Relaxed structures: R-3m RbLaO2(0001) on C2/c BiVO4(110)

8 cells of RbLaO2(0001) on 3 of BiVO4(110), with [5-1-40] along [1-1-2]; the film is strained by +3.0% and −1.9% in the plane and −0.2% along its normal. The learned potential PET-MAD placed the film on the substrate, for up to three pairs of terminations. DFT then relaxed up to 6 Å on each side of the interface, with the rest of the substrate held and the rest of the film rigid, and the same atoms of each slab alone.

The interface (24 Bi, 24 La, 144 O, 24 Rb and 24 V atoms), relaxed in r2SCAN+rVV10:
240
Lattice="-7.6648 6.323 0 -7.6664 -6.323 0 0 0 51.84" pbc="T T F"
O -9.778 -2.325 6.676
O -4.667 -2.325 6.676
O -7.222 3.998 6.676
Bi -6.342 -4.201 6.909
Bi -8.897 2.122 6.909
Bi -3.786 2.122 6.909
O -13.42 -0.037 7.088
O -8.31 -0.037 7.088
O -3.199 -0.037 7.088
O -8.209 -5.301 7.552
O -10.763 1.022 7.552
O -5.652 1.022 7.552
V -8.828 -1.511 7.752
V -3.718 -1.511 7.752
V -6.272 4.812 7.752
O -7.395 -2.547 8.046
O -9.949 3.776 8.046
O -4.839 3.776 8.046
O -5.26 -4.105 8.76
O -7.814 2.218 8.76
O -2.704 2.218 8.76
V -8.96 -5.154 9.051
V -11.514 1.169 9.051
V -6.404 1.169 9.051
O -9.644 -1.286 9.29
O -4.534 -1.286 9.29
O -7.088 5.037 9.29
O -12.183 -0.229 9.818
O -7.072 -0.229 9.818
O -1.962 -0.229 9.818
O -7.771 -4.564 10.086
Bi -11.449 -2.432 10.146
Bi -6.339 -2.432 10.146
O -10.325 1.76 10.086
O -5.215 1.76 10.086
Bi -8.893 3.891 10.146
Bi -14.027 0.146 11.396
Bi -8.916 0.146 11.396
Bi -3.806 0.146 11.396
O -10.191 -4.097 11.511
O -5.08 -4.097 11.511
O -7.635 2.226 11.511
O -8.228 -2.155 11.739
O -3.117 -2.155 11.739
O -5.672 4.168 11.739
O -10.783 -1.178 12.172
O -5.672 -1.178 12.172
O -8.227 5.145 12.172
V -8.941 -3.512 12.528
V -11.495 2.811 12.528
V -6.385 2.811 12.528
O -7.664 -4.643 12.819
O -10.218 1.681 12.819
O -5.108 1.681 12.819
O -12.773 0.281 13.416
O -7.663 0.281 13.416
O -2.552 0.281 13.416
V -11.496 -0.85 13.707
V -6.385 -0.85 13.707
V -1.275 -0.85 13.707
O -9.654 -3.183 14.063
O -4.543 -3.183 14.063
O -7.098 3.14 14.063
O -12.209 -2.207 14.496
O -7.099 -2.207 14.496
O -9.653 4.116 14.496
O -10.219 -0.305 14.739
O -5.108 -0.305 14.739
O -7.663 6.018 14.739
Bi -6.386 -4.543 14.87
Bi -8.941 1.78 14.87
Bi -3.83 1.78 14.87
Bi -8.941 -1.89 16.045
Bi -3.831 -1.89 16.045
Bi -6.385 4.433 16.045
O -12.774 0.195 16.176
O -7.663 0.195 16.176
O -2.553 0.195 16.176
O -8.229 -4.226 16.419
O -10.784 2.097 16.419
O -5.673 2.097 16.419
O -10.784 -3.249 16.852
O -5.674 -3.249 16.852
O -8.228 3.074 16.852
V -11.497 0.74 17.208
V -6.386 0.74 17.208
V -1.276 0.74 17.208
O -10.22 -0.391 17.499
O -5.109 -0.391 17.499
O -7.664 5.932 17.499
O -12.775 -1.79 18.096
O -7.664 -1.79 18.096
O -2.554 -1.79 18.096
V -11.498 -2.921 18.387
V -6.387 -2.921 18.387
V -8.941 3.402 18.387
O -12.21 1.069 18.743
O -7.099 1.069 18.743
O -1.989 1.069 18.743
O -7.083 -4.301 19.134
O -9.625 2.018 19.138
O -4.518 2.02 19.138
O -10.23 -2.358 19.417
O -5.12 -2.366 19.419
O -7.67 3.962 19.41
Bi -14.062 -0.279 19.504
Bi -8.951 -0.292 19.498
Bi -3.841 -0.276 19.501
Bi -8.974 -4.009 20.708
Bi -11.515 2.317 20.71
Bi -6.436 2.329 20.712
O -7.545 -1.883 20.841
O -12.665 -1.875 20.852
O -2.422 -1.882 20.855
O -10.784 0.11 21.121
O -5.68 0.105 21.128
O -0.572 0.112 21.098
O -13.327 1.162 21.54
O -3.128 1.143 21.562
O -8.228 1.163 21.601
V -11.458 -1.287 21.881
V -6.348 -1.298 21.878
V -8.904 5.046 21.894
O -4.94 -2.362 22.17
O -10.038 -2.334 22.161
O -7.514 3.966 22.163
O -7.889 -3.913 22.866
O -10.474 2.393 22.903
O -5.367 2.421 22.854
V -6.476 -4.978 23.069
V -9.024 1.384 23.13
V -3.951 1.368 23.081
O -7.089 -1.169 23.406
O -12.186 -1.131 23.409
O -2.02 -1.15 23.412
O -14.7 -0.131 23.71
O -4.468 -0.068 23.845
O -9.489 -0.078 23.874
Bi -8.954 -2.303 24.003
Bi -3.848 -2.287 24.005
Bi -6.398 4.028 24.01
O -2.949 2.171 24.135
O -5.492 -4.263 24.199
O -8.039 2.201 24.194
Rb -6.978 0.419 26.136
Rb -11.103 0.562 26.175
Rb -7.146 -5.558 26.378
Rb -3.143 0.542 26.359
O -9.047 1.644 28.031
O -5.187 1.642 28.027
O -9.023 -4.643 28.131
O -12.866 1.67 28.119
O -7.108 -1.368 28.206
O -3.278 -1.365 28.235
O -10.961 -1.335 28.186
O -7.116 5.011 28.178
La -7.119 2.791 29.098
La -10.952 -3.513 29.168
La -7.111 -3.507 29.24
La -10.942 2.787 29.169
La -9.034 -0.37 29.304
La -12.861 -0.381 29.364
La -5.2 -0.373 29.358
La -1.357 -0.385 29.397
O -9.006 3.78 30.424
O -5.21 3.781 30.413
O -7.116 -5.605 30.537
O -9.043 -2.507 30.452
O -5.198 -2.514 30.469
O -10.942 0.723 30.508
O -7.115 0.744 30.468
O -3.284 0.735 30.507
Rb -9.031 -4.592 32.498
Rb -10.947 -1.43 32.498
Rb -7.114 -1.43 32.498
Rb -3.281 -1.43 32.498
Rb -12.863 1.731 32.498
Rb -9.03 1.731 32.498
Rb -5.197 1.731 32.498
Rb -7.113 4.893 32.498
O -10.947 -3.534 34.553
O -7.114 -3.534 34.553
O -12.863 -0.372 34.553
O -9.03 -0.372 34.553
O -5.197 -0.372 34.553
O -1.365 -0.372 34.553
O -10.946 2.789 34.553
O -7.113 2.789 34.553
La -7.114 -5.645 35.736
La -9.03 -2.484 35.736
La -5.198 -2.484 35.736
La -10.946 0.678 35.736
La -7.114 0.678 35.736
La -3.281 0.678 35.736
La -9.03 3.839 35.736
La -5.197 3.839 35.736
O -9.031 -4.595 36.921
O -10.947 -1.434 36.921
O -7.114 -1.434 36.921
O -3.281 -1.434 36.921
O -12.863 1.728 36.921
O -9.03 1.728 36.921
O -5.197 1.728 36.921
O -7.113 4.889 36.921
Rb -10.947 -3.538 38.975
Rb -7.114 -3.538 38.975
Rb -12.863 -0.376 38.975
Rb -9.03 -0.376 38.975
Rb -5.198 -0.376 38.975
Rb -1.365 -0.376 38.975
Rb -10.946 2.785 38.975
Rb -7.114 2.785 38.975
O -7.121 -5.725 40.94
O -10.953 0.598 40.94
O -7.121 0.598 40.94
O -3.288 0.598 40.94
O -9.035 -2.437 41.029
O -5.203 -2.437 41.029
O -9.035 3.887 41.029
O -5.202 3.886 41.029
La -9.041 -4.606 42.086
La -12.873 1.717 42.086
La -9.04 1.717 42.086
La -5.207 1.717 42.086
La -10.958 -1.459 42.303
La -7.125 -1.459 42.303
La -3.292 -1.459 42.303
La -7.124 4.864 42.303
O -7.121 -3.647 43.233
O -10.953 2.676 43.233
O -7.12 2.676 43.233
O -3.287 2.676 43.233
O -12.869 -0.293 43.435
O -9.036 -0.292 43.435
O -5.203 -0.292 43.435
O -1.37 -0.292 43.435
Rb -7.118 -5.49 45.201
Rb -10.95 0.833 45.201
Rb -7.117 0.833 45.201
Rb -3.284 0.833 45.201

The strained slab of R-3m RbLaO2(0001) alone (24 La, 48 O and 24 Rb atoms), relaxed in r2SCAN+rVV10:
96
Lattice="-7.6648 6.323 0 -7.6664 -6.323 0 0 0 32" pbc="T T F"
Rb -7.113 -5.866 6.585
Rb -10.945 0.457 6.585
Rb -7.112 0.456 6.585
Rb -3.28 0.458 6.585
O -9.03 -4.765 8.25
O -12.862 1.558 8.25
O -9.029 1.558 8.25
O -5.197 1.557 8.25
O -10.946 -1.372 8.484
O -7.113 -1.372 8.485
O -3.281 -1.372 8.484
O -7.113 4.951 8.484
La -10.947 -3.569 9.411
La -7.114 -3.569 9.411
La -10.947 2.754 9.411
La -7.114 2.754 9.411
La -12.863 -0.422 9.654
La -9.03 -0.422 9.654
La -5.197 -0.422 9.654
La -1.365 -0.422 9.654
O -9.03 -2.615 10.664
O -5.197 -2.615 10.664
O -9.029 3.708 10.664
O -5.196 3.708 10.664
O -7.114 -5.626 10.771
O -10.946 0.697 10.771
O -7.113 0.697 10.771
O -3.28 0.697 10.771
Rb -9.03 -4.648 12.763
Rb -10.946 -1.487 12.763
Rb -7.113 -1.487 12.763
Rb -3.28 -1.487 12.763
Rb -12.862 1.675 12.763
Rb -9.029 1.675 12.763
Rb -5.196 1.675 12.763
Rb -7.112 4.836 12.763
O -10.946 -3.591 14.817
O -7.113 -3.591 14.817
O -12.862 -0.429 14.817
O -9.029 -0.429 14.817
O -5.196 -0.429 14.817
O -1.363 -0.429 14.817
O -10.945 2.732 14.817
O -7.112 2.732 14.817
La -7.113 -5.702 16.001
La -9.029 -2.54 16.001
La -5.196 -2.54 16.001
La -10.945 0.621 16.001
La -7.112 0.621 16.001
La -3.28 0.621 16.001
La -9.028 3.783 16.001
La -5.196 3.783 16.001
O -9.029 -4.652 17.185
O -10.945 -1.491 17.185
O -7.113 -1.491 17.185
O -3.28 -1.491 17.185
O -12.861 1.671 17.185
O -9.029 1.671 17.185
O -5.196 1.671 17.185
O -7.112 4.832 17.185
Rb -10.946 -3.595 19.239
Rb -7.113 -3.595 19.239
Rb -12.862 -0.433 19.239
Rb -9.029 -0.433 19.239
Rb -5.196 -0.433 19.239
Rb -1.364 -0.433 19.239
Rb -10.945 2.728 19.239
Rb -7.112 2.728 19.239
O -7.12 -5.782 21.205
O -10.952 0.541 21.205
O -7.119 0.541 21.205
O -3.287 0.541 21.205
O -9.034 -2.493 21.294
O -5.201 -2.493 21.294
O -9.033 3.83 21.294
O -5.2 3.83 21.294
La -9.039 -4.663 22.35
La -12.871 1.66 22.35
La -9.038 1.66 22.35
La -5.206 1.66 22.35
La -10.956 -1.516 22.567
La -7.123 -1.515 22.567
La -3.291 -1.516 22.567
La -7.123 4.808 22.567
O -7.12 -3.704 23.498
O -10.952 2.619 23.498
O -7.119 2.619 23.498
O -3.286 2.619 23.498
O -12.868 -0.349 23.7
O -9.035 -0.349 23.7
O -5.202 -0.349 23.7
O -1.369 -0.349 23.7
Rb -7.117 -5.547 25.466
Rb -10.949 0.776 25.466
Rb -7.116 0.776 25.466
Rb -3.283 0.776 25.466
